Relaxed structures from a DFT study of the coincidence interface of Si-terminated NiSi2(111) with N-terminated TiN(111)

They can include metastable forms and reference structures, such as a clean host or a free molecule. Learned potentials proposed many of the starting structures, and made any amorphous part.

A slab (N48Ni21Si42Ti36), relaxed in r2SCAN with the first 24 atoms held:
147
Lattice="9.52 3.2978 0 -7.616 6.5957 0 0 0 29.242" pbc="T T F"
Ti 3.173 1.099 22.02
Ti 0.317 1.649 22.02
Ti -2.539 2.199 22.02
Ti 7.933 2.748 22.02
Ti 5.077 3.298 22.02
Ti 2.221 3.847 22.02
Ti -0.635 4.397 22.02
Ti -3.491 4.947 22.02
Ti -6.347 5.496 22.02
Ti 4.125 6.046 22.02
Ti 1.269 6.596 22.02
Ti -1.587 7.145 22.02
N 0 0 23.242
N 4.76 1.649 23.242
N 1.904 2.199 23.242
N -0.952 2.748 23.242
N -3.808 3.298 23.242
N 6.664 3.847 23.242
N 3.808 4.397 23.242
N 0.952 4.947 23.242
N -1.904 5.496 23.242
N -4.76 6.046 23.242
N 2.856 7.145 23.242
N 0 7.695 23.242
Si 3.795 4.866 6.539
Si 1.9 1.535 6.567
Si -0.018 4.835 6.553
Si -3.813 4.856 6.595
Si 7.61 4.85 6.587
Si -1.92 8.132 6.562
Si 1.892 8.149 6.595
Ni 1.903 3.74 7.198
Ni 5.684 3.748 7.231
Ni -0.004 7.022 7.249
Ni -0.01 0.452 7.302
Ni -1.918 3.741 7.283
Ni -3.807 7.05 7.291
Ni 3.791 7.072 7.286
Si 7.579 2.632 7.924
Si 0.012 2.669 7.968
Si 3.787 2.654 7.981
Si -1.906 5.941 7.997
Si 1.902 5.918 7.956
Si 5.684 5.942 7.955
Si -5.706 5.968 8.011
Si 1.898 3.747 9.525
Si 5.659 3.736 9.535
Si -0.008 0.472 9.578
Si -1.917 3.765 9.589
Si -3.789 7.047 9.605
Si -0.017 6.987 9.562
Si 3.817 7.094 9.579
Ni 7.536 2.615 10.242
Ni 0.028 2.694 10.301
Ni 3.777 2.656 10.347
Ni -1.894 5.925 10.333
Ni 1.935 5.901 10.299
Ni 5.655 5.946 10.283
Ni -5.699 6.008 10.395
Si 7.611 4.869 10.911
Si 1.877 8.132 10.904
Si 1.862 1.613 11.244
Si 3.823 4.825 11.199
Si -3.761 4.858 11.193
Si -1.964 8.062 11.199
Si -0.027 4.866 11.289
Si 1.99 5.92 12.641
Si 5.742 5.961 12.623
Si -0.077 9.159 12.566
Si 3.776 2.612 12.688
Si -0.012 2.731 12.719
Si -5.727 6.019 12.78
Ni 7.652 4.772 13.076
Ni 1.851 8.151 13.075
Ni -3.934 4.791 13.436
Ni 3.917 4.785 13.545
Ni -2.012 8.074 13.502
Ni 1.887 1.635 13.585
Ni 0.262 4.882 13.588
Si 5.895 3.641 14.037
Si -0.073 0.344 14.061
Si -1.87 5.59 14.093
Si 3.581 7.093 14.124
Si 0.047 7.196 14.103
Si -3.941 7.051 14.473
Si 2.123 3.835 14.769
Si -2.425 2.365 14.965
N 1.887 2.287 15.635
N 3.657 4.367 15.62
N -2.917 8.138 15.646
N 6.554 3.957 15.674
N 0.968 4.843 15.67
N -0.037 0.057 15.774
N -3.689 3.264 15.778
N -4.675 6.124 15.806
N 2.959 7.145 15.755
N 0.047 7.64 15.781
N -1.05 2.734 15.9
N -1.884 5.498 15.86
Ti 1.601 0.594 16.861
Ti 3.516 2.722 16.888
Ti 0.551 3.255 16.941
Ti -5.001 4.45 16.868
Ti 5.278 4.95 16.945
Ti 2.544 5.519 16.923
Ti -0.259 6 16.901
Ti 1.629 8.247 16.864
Ti -1.293 8.755 16.853
Ti -2.217 3.913 17.046
Ti 8.248 4.362 17.018
Ti -3.119 6.611 17.015
N 5.074 3.286 18.146
N -6.326 5.512 18.128
N 0.307 9.313 18.146
N 3.166 1.116 18.179
N 0.306 1.633 18.182
N 2.213 3.84 18.157
N -0.618 4.398 18.216
N -3.495 4.959 18.22
N 6.946 5.479 18.217
N 4.118 6.068 18.169
N 1.286 6.604 18.155
N -1.55 7.156 18.176
Ti 4.75 1.667 19.416
Ti 1.895 2.201 19.403
Ti 6.645 3.827 19.417
Ti 3.799 4.383 19.407
Ti 0.958 4.954 19.418
Ti -1.895 5.509 19.45
Ti -4.76 6.052 19.418
Ti -7.609 6.59 19.406
Ti 5.698 6.583 19.438
Ti 2.866 7.136 19.395
Ti 0.015 7.7 19.392
Ti -0.952 2.746 19.453
N 1.58 0.551 20.617
N 3.488 2.747 20.615
N 0.633 3.296 20.623
N -2.225 3.849 20.636
N -5.08 4.406 20.623
N 8.243 4.386 20.617
N 5.387 4.941 20.619
N 2.544 5.5 20.612
N -0.305 6.045 20.629
N -3.171 6.604 20.631
N 1.594 8.245 20.612
N -1.268 8.788 20.615

A slab (N48Ni23Si46Ti36), relaxed in r2SCAN with the first 24 atoms held:
153
Lattice="9.52 3.2978 0 -7.616 6.5957 0 0 0 29.242" pbc="T T F"
Ti 3.173 1.099 22.02
Ti 0.317 1.649 22.02
Ti -2.539 2.199 22.02
Ti 7.933 2.748 22.02
Ti 5.077 3.298 22.02
Ti 2.221 3.847 22.02
Ti -0.635 4.397 22.02
Ti -3.491 4.947 22.02
Ti -6.347 5.496 22.02
Ti 4.125 6.046 22.02
Ti 1.269 6.596 22.02
Ti -1.587 7.145 22.02
N 0 0 23.242
N 4.76 1.649 23.242
N 1.904 2.199 23.242
N -0.952 2.748 23.242
N -3.808 3.298 23.242
N 6.664 3.847 23.242
N 3.808 4.397 23.242
N 0.952 4.947 23.242
N -1.904 5.496 23.242
N -4.76 6.046 23.242
N 2.856 7.145 23.242
N 0 7.695 23.242
Si -1.113 2.15 5.521
Si 2.686 2.157 5.533
Si -3.008 5.446 5.521
Si 4.597 5.427 5.533
Si -1.102 8.743 5.515
Si 2.7 8.742 5.525
Si 0.8 5.449 5.559
Ni 0.781 1.046 6.223
Ni -4.906 4.331 6.209
Ni 6.511 4.335 6.211
Ni -1.109 4.351 6.24
Ni -3.02 7.654 6.196
Ni 0.803 7.655 6.24
Ni 2.692 4.343 6.276
Si -3.006 3.228 6.925
Si 4.611 3.246 6.946
Si -4.921 6.54 6.886
Si -1.115 6.564 6.919
Si 2.707 6.553 6.946
Si 0.783 3.236 6.958
Si 8.406 3.253 6.969
Si 0.777 1.044 8.517
Si -4.901 4.33 8.5
Si 6.514 4.323 8.509
Si -1.107 4.359 8.522
Si -3.022 7.676 8.493
Si 0.799 7.673 8.533
Si 2.689 4.344 8.56
Ni -4.923 6.532 9.204
Ni -2.984 3.216 9.279
Ni 0.774 3.232 9.327
Ni 4.605 3.261 9.308
Ni -1.121 6.596 9.255
Ni 2.715 6.566 9.304
Ni 8.399 3.255 9.359
Si -3.013 5.461 9.997
Si 0.756 5.462 9.983
Si 2.716 2.128 10.093
Si 4.617 5.431 10.12
Si 2.698 8.787 10.131
Si -1.085 2.102 10.248
Si -1.118 8.776 10.207
Si -4.918 6.579 11.499
Si -2.973 3.122 11.556
Si -1.188 6.621 11.631
Si 2.69 6.612 11.608
Si 0.772 3.163 11.693
Si 4.653 3.239 11.707
Si 8.401 3.276 11.811
Ni -2.974 5.335 12.2
Ni 0.765 5.501 12.192
Ni 2.799 2.094 12.344
Ni 4.526 5.445 12.457
Ni 2.704 8.738 12.456
Ni -1.161 8.782 12.553
Ni -0.988 2.085 12.698
Si 2.62 4.311 12.769
Si -4.856 4.371 12.832
Si -1.114 4.404 13.079
Si 0.772 7.641 13.093
Ni -4.65 6.472 13.699
Ni -3.09 3.136 13.758
Si 6.739 4.103 13.901
Si -3.005 8.038 13.856
Si 0.118 1.742 14.722
Si -0.24 5.986 14.766
Si 4.224 6.017 14.772
Si 3.115 8.831 14.752
Si 2.143 3.957 14.922
N 1.718 2.367 15.542
N 3.019 7.198 15.528
N 0.113 0.091 15.575
N 4.736 1.668 15.619
N 6.675 3.834 15.666
N 3.673 4.53 15.663
N 0.955 4.985 15.714
N -4.88 6.067 15.687
N 5.644 6.515 15.716
N -0.884 2.665 15.837
N -1.729 5.514 15.779
N 0.005 7.51 15.791
Ti -2.224 3.816 16.73
Ti -3.169 6.547 16.706
Ti -1.256 8.732 16.75
Ti 3.533 2.717 16.918
Ti 8.204 4.346 16.941
Ti 1.518 8.218 16.925
Ti 1.618 0.615 16.982
Ti -5.035 4.438 16.981
Ti 5.418 4.88 16.959
Ti 0.583 3.315 17.073
Ti 2.516 5.594 17.06
Ti -0.321 6.037 17.185
N 5.081 3.263 18.131
N -3.46 4.951 18.116
N 6.975 5.478 18.139
N -4.413 7.698 18.133
N 0.303 9.313 18.15
N 0.308 1.641 18.199
N 2.233 3.87 18.182
N -0.685 4.37 18.231
N -6.345 5.521 18.152
N 4.142 6.06 18.181
N -1.621 7.149 18.165
N 1.276 6.635 18.257
Ti 0.017 0.015 19.415
Ti 4.754 1.653 19.369
Ti 1.904 2.224 19.434
Ti -0.958 2.734 19.418
Ti 6.655 3.811 19.396
Ti 3.798 4.408 19.415
Ti -1.929 5.473 19.436
Ti -4.749 6.073 19.39
Ti 5.703 6.585 19.399
Ti 2.865 7.164 19.431
Ti 0.019 7.71 19.439
Ti 0.964 4.957 19.467
N 1.592 0.557 20.612
N 6.338 2.197 20.622
N 3.494 2.749 20.61
N 0.633 3.295 20.634
N -2.233 3.843 20.627
N -5.059 4.41 20.607
N 8.239 4.381 20.616
N 5.403 4.941 20.606
N 2.552 5.505 20.637
N -0.329 6.046 20.637
N -3.177 6.596 20.612
N 1.59 8.256 20.63

A slab (N48Ni24Si48Ti36), relaxed in r2SCAN with the first 24 atoms held:
156
Lattice="9.52 3.2978 0 -7.616 6.5957 0 0 0 29.242" pbc="T T F"
Ti 1.587 0.55 22.02
Ti -1.269 1.099 22.02
Ti 6.347 2.199 22.02
Ti 3.491 2.748 22.02
Ti 0.635 3.298 22.02
Ti -2.221 3.847 22.02
Ti -5.077 4.397 22.02
Ti 5.395 4.947 22.02
Ti 2.539 5.496 22.02
Ti -0.317 6.046 22.02
Ti -3.173 6.596 22.02
Ti 1.587 8.245 22.02
N 0 0 23.242
N 4.76 1.649 23.242
N 1.904 2.199 23.242
N -0.952 2.748 23.242
N -3.808 3.298 23.242
N 6.664 3.847 23.242
N 3.808 4.397 23.242
N 0.952 4.947 23.242
N -1.904 5.496 23.242
N -4.76 6.046 23.242
N 2.856 7.145 23.242
N 0 7.695 23.242
Si -0.435 1.142 4.741
Si 5.259 4.445 4.737
Si -2.35 4.458 4.748
Si 1.465 4.454 4.755
Si -4.248 7.746 4.778
Si -0.446 7.728 4.764
Si 3.354 7.744 4.759
Ni -0.442 3.347 5.426
Ni 7.174 3.339 5.423
Ni 5.259 6.647 5.436
Ni 3.362 3.353 5.471
Ni -6.15 6.642 5.471
Ni -2.35 6.646 5.499
Ni 1.459 6.639 5.484
Si -2.353 2.246 6.096
Si 1.456 2.251 6.15
Si 5.271 2.26 6.161
Si -4.253 5.534 6.174
Si -0.445 5.535 6.169
Si 3.369 5.548 6.176
Si 1.459 8.845 6.151
Si -0.441 3.348 7.719
Si 7.172 3.339 7.716
Si 5.253 6.651 7.732
Si 3.357 3.358 7.763
Si -6.145 6.637 7.759
Si 1.461 6.639 7.776
Si -2.356 6.652 7.785
Ni -2.359 2.244 8.415
Ni 1.452 2.246 8.504
Ni 5.267 2.28 8.52
Ni -0.452 5.526 8.529
Ni 1.463 8.849 8.499
Ni -4.253 5.528 8.55
Ni 3.374 5.556 8.553
Si -0.451 1.152 9.266
Si -2.354 4.421 9.324
Si 1.469 4.438 9.314
Si -0.446 7.75 9.262
Si -4.253 7.751 9.28
Si 3.352 7.751 9.346
Si 5.27 4.462 9.352
Si -2.334 2.221 10.682
Si 1.463 2.242 10.889
Si 5.258 2.282 10.901
Si -0.451 5.482 10.886
Si 1.436 8.864 10.881
Si -4.275 5.502 10.952
Si 3.409 5.581 10.963
Ni -0.439 1.159 11.519
Ni -4.242 7.738 11.525
Ni -0.465 7.704 11.49
Ni -2.352 4.39 11.616
Ni 1.51 4.429 11.565
Ni 3.316 7.771 11.627
Ni 5.287 4.464 11.653
Si -2.369 6.622 12.278
Si 3.37 3.313 12.441
Si 1.399 6.624 12.375
Si -6.161 6.711 12.357
Si 7.166 3.222 12.493
Si -0.375 3.413 12.518
Si 5.233 6.706 12.591
Ni -2.249 2.165 12.914
Ni 1.102 4.455 13.914
Ni -0.204 7.911 13.865
Si -2.127 6.91 14.557
Si 1.388 6.571 14.735
Si -6.081 7.082 14.697
Si -1.433 1.28 14.823
Si 3.527 2.816 14.758
Si 4.47 7.493 14.773
N 2.051 2.03 15.45
N -4.976 5.894 15.434
N -0.043 0.244 15.458
N 2.891 7.081 15.535
N -2.91 8.223 15.482
N 1.005 5.053 15.715
N -1.962 5.651 15.727
N 0.165 7.635 15.72
N -1.008 2.705 15.792
N 6.791 3.912 15.803
N 3.794 4.204 15.764
N 5.574 6.668 15.832
Ti -0.69 4.398 16.711
Ti 5.227 3.309 16.872
Ti 2.156 3.843 16.918
Ti -3.484 4.998 16.923
Ti 4.072 5.875 16.903
Ti 0.37 9.304 16.891
Ti 0.322 1.71 16.98
Ti -2.638 2.298 16.952
Ti -1.513 7.18 17.042
Ti -4.41 7.656 16.991
Ti 3.136 8.758 16.994
Ti 1.249 6.563 17.131
N 3.504 2.708 18.147
N -2.227 3.895 18.138
N -6.032 7.133 18.147
N -1.253 1.124 18.174
N 6.391 2.221 18.188
N 0.6 3.326 18.156
N 5.386 4.926 18.165
N 2.536 5.445 18.207
N -0.328 6.032 18.204
N -3.159 6.603 18.191
N 4.404 7.683 18.165
N 1.591 8.245 18.224
Ti 1.895 2.165 19.402
Ti -0.948 2.775 19.408
Ti 6.668 3.851 19.407
Ti 3.807 4.36 19.4
Ti 0.956 4.909 19.427
Ti -1.921 5.509 19.406
Ti -4.768 6.069 19.407
Ti -7.589 6.593 19.41
Ti 5.683 6.603 19.416
Ti 2.849 7.14 19.446
Ti 0.016 7.732 19.449
Ti -2.843 8.232 19.423
N 3.179 1.101 20.616
N 0.311 1.661 20.611
N -2.544 2.212 20.609
N 7.94 2.762 20.634
N 5.087 3.297 20.621
N 2.216 3.831 20.62
N -0.646 4.396 20.629
N -3.495 4.941 20.613
N 4.127 6.031 20.619
N 1.27 6.587 20.637
N -1.582 7.152 20.633
N 3.176 8.788 20.622

A slab (N48Ni24Si48Ti36), relaxed in r2SCAN with the first 24 atoms held:
156
Lattice="9.52 3.2978 0 -7.616 6.5957 0 0 0 29.242" pbc="T T F"
Ti 1.587 0.55 22.02
Ti -1.269 1.099 22.02
Ti 6.347 2.199 22.02
Ti 3.491 2.748 22.02
Ti 0.635 3.298 22.02
Ti -2.221 3.847 22.02
Ti -5.077 4.397 22.02
Ti 5.395 4.947 22.02
Ti 2.539 5.496 22.02
Ti -0.317 6.046 22.02
Ti -3.173 6.596 22.02
Ti 1.587 8.245 22.02
N 0 0 23.242
N 4.76 1.649 23.242
N 1.904 2.199 23.242
N -0.952 2.748 23.242
N -3.808 3.298 23.242
N 6.664 3.847 23.242
N 3.808 4.397 23.242
N 0.952 4.947 23.242
N -1.904 5.496 23.242
N -4.76 6.046 23.242
N 2.856 7.145 23.242
N 0 7.695 23.242
Si -0.504 1.084 4.76
Si -2.423 4.404 4.762
Si 1.395 4.4 4.767
Si 5.187 4.392 4.75
Si -4.323 7.689 4.799
Si -0.517 7.672 4.776
Si 3.281 7.69 4.784
Ni -0.513 3.293 5.433
Ni 7.103 3.284 5.435
Ni 3.291 3.298 5.485
Ni -6.224 6.585 5.505
Ni -2.423 6.591 5.513
Ni 1.388 6.584 5.499
Ni 5.187 6.596 5.455
Si -2.424 2.191 6.106
Si 1.384 2.198 6.165
Si 5.201 2.205 6.174
Si -4.322 5.481 6.197
Si -0.516 5.479 6.181
Si 3.298 5.492 6.192
Si 1.382 8.786 6.174
Si -0.512 3.294 7.727
Si 7.098 3.284 7.729
Si 3.286 3.302 7.777
Si -6.22 6.578 7.79
Si -2.428 6.599 7.799
Si 1.389 6.582 7.793
Si 5.181 6.6 7.751
Ni -2.429 2.194 8.421
Ni 1.379 2.194 8.518
Ni 5.196 2.225 8.532
Ni -0.525 5.47 8.536
Ni 1.379 8.786 8.527
Ni -4.322 5.478 8.582
Ni 3.305 5.501 8.567
Si -0.525 1.098 9.271
Si -2.423 4.369 9.342
Si 1.396 4.386 9.324
Si -4.323 7.702 9.298
Si -0.53 7.684 9.299
Si 5.206 4.406 9.358
Si 3.281 7.697 9.363
Si -2.396 2.174 10.686
Si 1.397 2.188 10.9
Si 5.191 2.22 10.914
Si -0.521 5.423 10.895
Si 1.352 8.793 10.902
Si -4.321 5.46 10.988
Si 3.343 5.524 10.971
Ni -0.509 1.097 11.517
Ni -0.556 7.629 11.538
Ni -4.302 7.689 11.544
Ni -2.413 4.336 11.638
Ni 1.447 4.371 11.572
Ni 3.247 7.718 11.639
Ni 5.239 4.406 11.654
Si -6.236 6.662 12.334
Si 3.323 3.267 12.436
Si -2.423 6.578 12.407
Si 1.322 6.565 12.4
Si 7.111 3.151 12.509
Si -0.437 3.377 12.546
Si 5.176 6.624 12.557
Ni -2.29 2.09 12.919
Ni 0.982 4.566 13.895
Ni -0.338 7.896 13.892
Si -6.091 7.116 14.635
Si -2.973 6.569 14.684
Si 1.397 6.654 14.735
Si 4.51 7.42 14.707
Si -1.42 1.272 14.824
Si 3.488 2.826 14.76
N -4.742 5.933 15.135
N -0.001 0.218 15.47
N 2.026 2.024 15.457
N 2.933 7.152 15.5
N -2.995 8.176 15.47
N 1.012 5.083 15.71
N -2.032 5.596 15.742
N 0.169 7.633 15.714
N -0.998 2.692 15.792
N 6.799 3.903 15.79
N 3.786 4.207 15.761
N 5.582 6.66 15.832
Ti -0.698 4.413 16.689
Ti 5.23 3.304 16.867
Ti 2.15 3.874 16.925
Ti 4.083 5.879 16.906
Ti -1.51 7.199 16.918
Ti 0.384 9.309 16.888
Ti 0.334 1.714 16.979
Ti -2.626 2.274 16.961
Ti -3.498 4.939 17.006
Ti 3.135 8.777 16.991
Ti 3.193 1.125 17.06
Ti 1.242 6.557 17.134
N -1.25 1.118 18.173
N 3.501 2.721 18.163
N 0.596 3.334 18.156
N -2.221 3.883 18.152
N 5.386 4.92 18.165
N 2.535 5.455 18.207
N -0.342 6.038 18.172
N -3.162 6.618 18.183
N -6.036 7.139 18.164
N 4.402 7.68 18.177
N 1.61 8.252 18.209
N -1.228 8.801 18.164
Ti 1.891 2.17 19.415
Ti -0.959 2.779 19.408
Ti 6.667 3.843 19.401
Ti 3.803 4.363 19.396
Ti 0.956 4.914 19.43
Ti -1.919 5.516 19.393
Ti -4.774 6.073 19.423
Ti -7.586 6.602 19.414
Ti 5.683 6.601 19.426
Ti 2.859 7.137 19.44
Ti 0.016 7.731 19.427
Ti -2.835 8.233 19.43
N 3.183 1.104 20.62
N 0.31 1.662 20.616
N -2.544 2.206 20.61
N 7.939 2.759 20.627
N 5.089 3.295 20.621
N 2.212 3.838 20.626
N -0.646 4.399 20.627
N -3.494 4.942 20.613
N 4.125 6.032 20.627
N 1.266 6.589 20.631
N -1.578 7.155 20.625
N 3.175 8.79 20.624

A slab (N48Ni25Si50Ti36), relaxed in r2SCAN with the first 24 atoms held:
159
Lattice="9.52 3.2978 0 -7.616 6.5957 0 0 0 29.242" pbc="T T F"
Ti 1.587 0.55 22.02
Ti -1.269 1.099 22.02
Ti 6.347 2.199 22.02
Ti 3.491 2.748 22.02
Ti 0.635 3.298 22.02
Ti -2.221 3.847 22.02
Ti -5.077 4.397 22.02
Ti 5.395 4.947 22.02
Ti 2.539 5.496 22.02
Ti -0.317 6.046 22.02
Ti -3.173 6.596 22.02
Ti 1.587 8.245 22.02
N 0 0 23.242
N 4.76 1.649 23.242
N 1.904 2.199 23.242
N -0.952 2.748 23.242
N -3.808 3.298 23.242
N 6.664 3.847 23.242
N 3.808 4.397 23.242
N 0.952 4.947 23.242
N -1.904 5.496 23.242
N -4.76 6.046 23.242
N 2.856 7.145 23.242
N 0 7.695 23.242
Si -0.509 1.2 4.601
Si -2.414 4.505 4.636
Si 1.395 4.492 4.65
Si 5.184 4.492 4.612
Si -0.51 7.777 4.646
Si 3.293 7.783 4.627
Si 3.308 1.205 4.652
Ni -0.517 3.389 5.335
Ni 7.098 3.395 5.287
Ni -6.214 6.695 5.307
Ni 5.198 6.689 5.318
Ni 3.292 3.396 5.366
Ni -2.412 6.704 5.384
Ni 1.399 6.682 5.373
Si -2.425 2.287 6.013
Si 1.383 2.291 6.04
Si -4.322 5.583 6.028
Si 1.393 8.905 5.983
Si 5.205 2.317 6.056
Si -0.512 5.581 6.053
Si 3.313 5.591 6.067
Si -0.518 3.387 7.625
Si 7.089 3.405 7.58
Si -6.206 6.695 7.597
Si 5.2 6.692 7.614
Si 3.287 3.405 7.656
Si -2.42 6.707 7.663
Si 1.403 6.678 7.655
Ni 1.387 8.921 8.299
Ni -2.432 2.282 8.37
Ni 1.377 2.286 8.404
Ni 5.201 2.343 8.436
Ni -4.321 5.579 8.381
Ni -0.521 5.569 8.411
Ni 3.326 5.598 8.451
Si -0.504 7.797 9.115
Si -0.524 1.207 9.202
Si 3.3 1.188 9.156
Si -2.438 4.476 9.208
Si 1.413 4.486 9.199
Si 3.284 7.812 9.182
Si 5.206 4.515 9.32
Si 1.364 8.927 10.56
Si -2.425 2.272 10.677
Si -0.498 5.534 10.749
Si 1.425 2.266 10.779
Si 5.219 2.345 10.817
Si -4.327 5.586 10.768
Si 3.366 5.633 10.867
Ni -0.497 7.748 11.347
Ni 3.341 1.185 11.403
Ni 3.28 7.838 11.432
Ni -0.525 1.246 11.493
Ni -2.434 4.462 11.497
Ni 1.49 4.469 11.454
Ni 5.235 4.511 11.702
Si -2.394 6.694 12.177
Si -0.4 3.462 12.26
Si 1.356 6.616 12.319
Si 3.322 3.31 12.355
Si -6.142 6.809 12.356
Si 7.077 3.242 12.491
Si 5.079 6.864 12.495
Ni 1.497 8.895 12.733
Ni -2.412 2.378 13.029
Ni 0.731 4.744 13.785
Ni -0.387 7.778 13.766
Si -1.354 4.004 14.418
Si -2.247 6.849 14.464
Si 1.551 0.542 14.683
Si -1.362 1.275 14.731
Si 3.543 2.737 14.67
Si 5.543 5.004 14.685
Si 1.342 6.668 14.72
Si 4.369 7.569 14.728
N -0.04 0.291 15.436
N 4.041 4.251 15.449
N -2.012 5.389 15.442
N -4.99 5.912 15.432
N 2.074 2.082 15.458
N 2.851 7.122 15.536
N -2.941 8.13 15.473
N 6.721 4.019 15.641
N -1.01 2.798 15.704
N 1.01 5.071 15.705
N 5.51 6.538 15.663
N 0.122 7.665 15.691
Ti 2.186 3.891 16.878
Ti -3.499 4.933 16.942
Ti 0.332 9.306 16.9
Ti 0.352 1.734 16.983
Ti 5.146 3.252 16.973
Ti -0.594 4.444 16.987
Ti 4.055 5.95 17.006
Ti -1.515 7.161 16.974
Ti -4.42 7.627 16.974
Ti 3.12 8.783 16.992
Ti -2.573 2.277 17.062
Ti 1.249 6.577 17.11
N -1.252 1.134 18.142
N 3.511 2.717 18.108
N 4.402 7.676 18.144
N 1.577 0.554 18.151
N 0.647 3.336 18.177
N -2.224 3.892 18.19
N 5.378 4.919 18.184
N 2.522 5.462 18.227
N -0.324 6.053 18.225
N -3.155 6.572 18.153
N 1.572 8.266 18.207
N -1.228 8.785 18.175
Ti 0.011 0.021 19.406
Ti 1.914 2.187 19.382
Ti -0.954 2.777 19.426
Ti 6.664 3.846 19.408
Ti 3.815 4.377 19.415
Ti 0.968 4.93 19.438
Ti -1.929 5.495 19.416
Ti -4.773 6.06 19.392
Ti 5.693 6.6 19.414
Ti 2.849 7.146 19.442
Ti 0.002 7.718 19.432
Ti -2.843 8.224 19.398
N 0.32 1.66 20.612
N -2.539 2.202 20.614
N 7.937 2.761 20.625
N 5.084 3.288 20.613
N 2.225 3.836 20.626
N -0.64 4.399 20.636
N -3.501 4.947 20.618
N -6.349 5.499 20.615
N 4.12 6.036 20.623
N 1.272 6.598 20.643
N -1.589 7.151 20.629
N -4.438 7.692 20.605

A slab (N48Ni26Si52Ti36), relaxed in r2SCAN with the first 24 atoms held:
162
Lattice="9.52 3.2978 0 -7.616 6.5957 0 0 0 29.242" pbc="T T F"
Ti 3.173 1.099 22.02
Ti 0.317 1.649 22.02
Ti -2.539 2.199 22.02
Ti 7.933 2.748 22.02
Ti 5.077 3.298 22.02
Ti 2.221 3.847 22.02
Ti -0.635 4.397 22.02
Ti -3.491 4.947 22.02
Ti -6.347 5.496 22.02
Ti 4.125 6.046 22.02
Ti 1.269 6.596 22.02
Ti -1.587 7.145 22.02
N 0 0 23.242
N 4.76 1.649 23.242
N 1.904 2.199 23.242
N -0.952 2.748 23.242
N -3.808 3.298 23.242
N 6.664 3.847 23.242
N 3.808 4.397 23.242
N 0.952 4.947 23.242
N -1.904 5.496 23.242
N -4.76 6.046 23.242
N 2.856 7.145 23.242
N 0 7.695 23.242
Si -0.143 4.72 3.94
Si 3.68 4.718 3.937
Si 1.776 1.412 3.961
Si -3.939 4.725 3.951
Si 7.49 4.728 3.967
Si -2.036 8.025 3.956
Si 1.771 8.024 3.958
Ni 1.77 3.612 4.62
Ni -0.137 6.917 4.645
Ni 3.674 6.915 4.634
Ni -0.129 0.323 4.678
Ni -2.042 3.629 4.661
Ni 5.585 3.635 4.652
Ni -3.927 6.92 4.664
Si 3.68 2.53 5.347
Si 1.768 5.809 5.326
Si -0.136 2.531 5.361
Si -5.83 5.812 5.357
Si -2.031 5.819 5.39
Si 5.576 5.831 5.374
Si -0.138 9.113 5.361
Si 1.759 3.607 6.918
Si 5.594 3.642 6.948
Si -0.139 6.914 6.939
Si 3.677 6.912 6.929
Si -0.13 0.329 6.966
Si -2.046 3.634 6.958
Si -3.92 6.921 6.961
Ni -0.152 2.536 7.709
Ni 3.685 2.543 7.688
Ni -5.813 5.806 7.7
Ni 1.757 5.794 7.659
Ni 5.574 5.848 7.744
Ni -0.139 9.11 7.704
Ni -2.019 5.824 7.774
Si 1.765 1.437 8.447
Si 1.787 8.003 8.446
Si 3.681 4.726 8.527
Si 7.48 4.729 8.546
Si -2.055 8.031 8.547
Si -3.913 4.729 8.614
Si -0.136 4.694 8.602
Si 3.645 2.542 10.046
Si -5.814 5.815 10.048
Si 1.764 5.759 9.951
Si -0.144 9.103 10.04
Si -0.185 2.54 10.125
Si 5.609 5.842 10.127
Si -2.016 5.8 10.165
Ni 1.744 1.428 10.647
Ni 1.83 7.95 10.678
Ni 3.643 4.71 10.793
Ni 7.454 4.668 10.833
Ni -2.132 8.036 10.843
Ni -3.868 4.747 10.941
Ni -0.119 4.704 10.921
Si -0.101 6.942 11.48
Si -0.123 0.307 11.625
Si 3.793 6.95 11.629
Si -4.088 6.974 11.713
Si 5.547 3.731 11.786
Si 1.875 3.485 11.898
Si -1.96 3.354 12.105
Ni 1.848 5.82 12.369
Ni 1.013 8.357 12.946
Ni 1.628 1.412 13.037
Si -1.444 8.21 12.992
Ni 4.145 4.948 13.162
Ni -4.968 5.296 13.247
Si 5.525 6.574 13.939
Si -0.276 2.831 13.973
Si -7 6.307 13.985
Si 2.892 7.097 14.016
Si 0.645 4.985 14.097
Si -1.049 6.52 14.554
Si 4.96 3.435 14.718
Si 2.939 1.172 14.832
Si 0.193 9.158 14.798
N 4.518 1.801 15.501
N 6.591 3.65 15.521
N -0.886 2.708 15.644
N 1.744 9.782 15.611
N -3.771 3.314 15.678
N -4.766 6.215 15.715
N -0.126 7.673 15.715
N 3.906 4.358 15.826
N 1.016 4.962 15.823
N -1.869 5.612 15.776
N 2.848 7.12 15.76
N 1.92 2.146 15.888
Ti -2.181 3.896 16.761
Ti -5.047 4.473 16.814
Ti -1.287 1.146 16.894
Ti 0.675 3.256 16.865
Ti 5.429 5.014 16.943
Ti 2.615 5.454 16.864
Ti -3.181 6.608 16.945
Ti 1.527 0.528 17.018
Ti 3.461 2.776 17.033
Ti -0.266 6.022 17.035
Ti 1.601 8.173 16.979
Ti -1.335 8.764 17.05
N -2.515 2.228 18.125
N -3.473 4.961 18.113
N 4.16 6.069 18.135
N 3.151 1.096 18.214
N 0.285 1.649 18.17
N 5.076 3.316 18.211
N 2.213 3.862 18.203
N -0.63 4.39 18.152
N 1.299 6.577 18.199
N -1.593 7.139 18.215
N 3.171 8.766 18.166
N 0.296 9.331 18.153
Ti 1.882 2.194 19.442
Ti -0.963 2.753 19.381
Ti -3.775 3.312 19.376
Ti 6.67 3.851 19.41
Ti 3.833 4.39 19.436
Ti 0.969 4.951 19.433
Ti -1.917 5.513 19.409
Ti -4.778 6.034 19.414
Ti 2.871 7.144 19.401
Ti -0.012 7.704 19.441
Ti -2.857 8.239 19.449
Ti 1.877 9.883 19.412
N -1.27 1.104 20.612
N 6.344 2.204 20.627
N 3.481 2.754 20.63
N 0.631 3.3 20.624
N -2.219 3.853 20.613
N -5.065 4.394 20.61
N 5.403 4.963 20.612
N 2.547 5.495 20.626
N -0.314 6.042 20.623
N -3.181 6.59 20.624
N -6.04 7.137 20.622
N 1.592 8.238 20.618
